Relaxed surfaces of VO2 (C2/m)

Miller indices refer to the conventional cell with roughly a = 12.0 Å, b = 3.7 Å, c = 6.4 Å, beta = 106.6°. A slab's termination, or an adsorbate's site, needn't be the most stable one. Unless it was free, the lattice is the bulk crystal's, which may come from another functional.

A (001) slab (16 O and 8 V atoms, net moment 8 μB), relaxed in r2SCAN:
24
Lattice="3.6554 0 0 -1.8277 5.9988 0 0 0 26.8141" pbc="T T F"
O 0 2.362 7.221
V 0 2.67 8.753
O 0 4.743 8.778
O 1.828 3.034 9.245
V 1.828 5.068 9.224
O 0 0.967 9.482
O 1.828 5.024 11.072
O 0 2.938 11.333
V 0 0.898 11.457
O 1.828 1.265 11.582
V 1.828 3.236 11.776
O 0 0.675 13.418
O 1.828 3.48 13.396
V 0 0.918 15.038
O 0 2.89 15.232
V 1.828 3.257 15.357
O 1.828 1.216 15.481
O 1.828 5.13 15.742
O 1.828 3.187 17.332
O 0 1.121 17.569
V 1.828 5.085 17.59
O 0 5.41 18.036
V 1.828 1.485 18.061
O 1.828 1.792 19.593
